Relaxed structures from a DFT study of 4H-SiC (P63mc) with P on 6.25% of the Si sites (3.0×10²¹ cm⁻³); periodic array of neutral dopants, site beside 4 C (quasi-cubic), at the undoped r2SCAN lattice

They can include metastable forms, forms that only their symmetry keeps from distorting, and reference structures, such as a clean host or a free molecule. Many lattices were held, and may come from another functional.

A doped cell (Si15C16P), relaxed in r2SCAN on the undoped crystal's lattice:
{"group": "P3m1", "cell": {"a": 6.156, "c": 10.077}, "sites": [["C", "1a", 0, 0, 0.1874], ["C", "1a", 0, 0, 0.6878], ["C", "1b", "1/3", "2/3", 0.9403], ["C", "1c", "2/3", "1/3", 0.4315], ["C", "3d", 0.1663, 0.3326, 0.4379], ["C", "3d", 0.3334, 0.1667, 0.9381], ["C", "3d", 0.5005, 0.0011, 0.6866], ["C", "3d", 0.5036, 0.0071, 0.1894], ["P", "1c", "2/3", "1/3", 0.2494], ["Si", "1a", 0, 0, 0.0001], ["Si", "1a", 0, 0, 0.5011], ["Si", "1b", "1/3", "2/3", 0.7496], ["Si", "3d", 0.0024, 0.5012, 0.4992], ["Si", "3d", 0.1647, 0.3294, 0.2512], ["Si", "3d", 0.3333, 0.1666, 0.7499], ["Si", "3d", 0.5009, 0.0018, 0.9994]]}

A doped cell (Si15C16P), relaxed in r2SCAN on the undoped crystal's lattice:
{"group": "P3m1", "cell": {"a": 6.156, "c": 10.077}, "sites": [["C", "1a", 0, 0, 0.1815], ["C", "1a", 0, 0, 0.6874], ["C", "1b", "1/3", "2/3", 0.9381], ["C", "1c", "2/3", "1/3", 0.438], ["C", "3d", 0.1661, 0.3323, 0.4372], ["C", "3d", 0.3261, 0.163, 0.9398], ["C", "3d", 0.5001, 0.0001, 0.6882], ["C", "3d", 0.5001, 0.0002, 0.1878], ["P", "1a", 0, 0, 0.0005], ["Si", "1a", 0, 0, 0.4996], ["Si", "1b", "1/3", "2/3", 0.7497], ["Si", "1c", "2/3", "1/3", 0.2502], ["Si", "3d", 0.0031, 0.5016, 0.0024], ["Si", "3d", 0.1678, 0.3357, 0.2495], ["Si", "3d", 0.3329, 0.1664, 0.7488], ["Si", "3d", 0.5, 0.0001, 0.4997]]}
